Relaxed structures: La2Pd5PtSi

In La2Pd5PtSi, a fraction x of the La atoms was replaced by Sc. Every composition used one cell of 9 atoms with 2 of these sites, and the atoms and the lattice relaxed.

LaScPd5PtSi (Cm), relaxed in PBEsol (VASP):
{"group": "Cm", "cell": {"a": 9.683, "b": 5.672, "c": 6.452, "beta": 119.43}, "sites": [["La", "2a", 0.2719, 0, 0.8204], ["Pd", "2a", 0.2693, 0, 0.2923], ["Pd", "4b", 0.0226, 0.2563, 0.304], ["Pd", "4b", 0.4761, 0.2492, 0.6883], ["Pt", "2a", 0.2261, 0.5, 0.7083], ["Sc", "2a", 0.2391, 0.5, 0.1933], ["Si", "2a", 0.4962, 0.5, 0.001]]}

Sc2Pd5PtSi (Cm), unstable to distortion according to a learned potential, relaxed in PBEsol (VASP):
{"group": "Cm", "cell": {"a": 9.489, "b": 5.496, "c": 6.389, "beta": 119.48}, "sites": [["Pd", "2a", 0.2717, 0, 0.2874], ["Pd", "4b", 0.0249, 0.254, 0.3079], ["Pd", "4b", 0.4758, 0.2468, 0.6936], ["Pt", "2a", 0.227, 0.5, 0.7141], ["Sc", "2a", 0.2276, 0.5, 0.1617], ["Sc", "2a", 0.2737, 0, 0.8326], ["Si", "2a", 0.4987, 0.5, 0.0011]]}
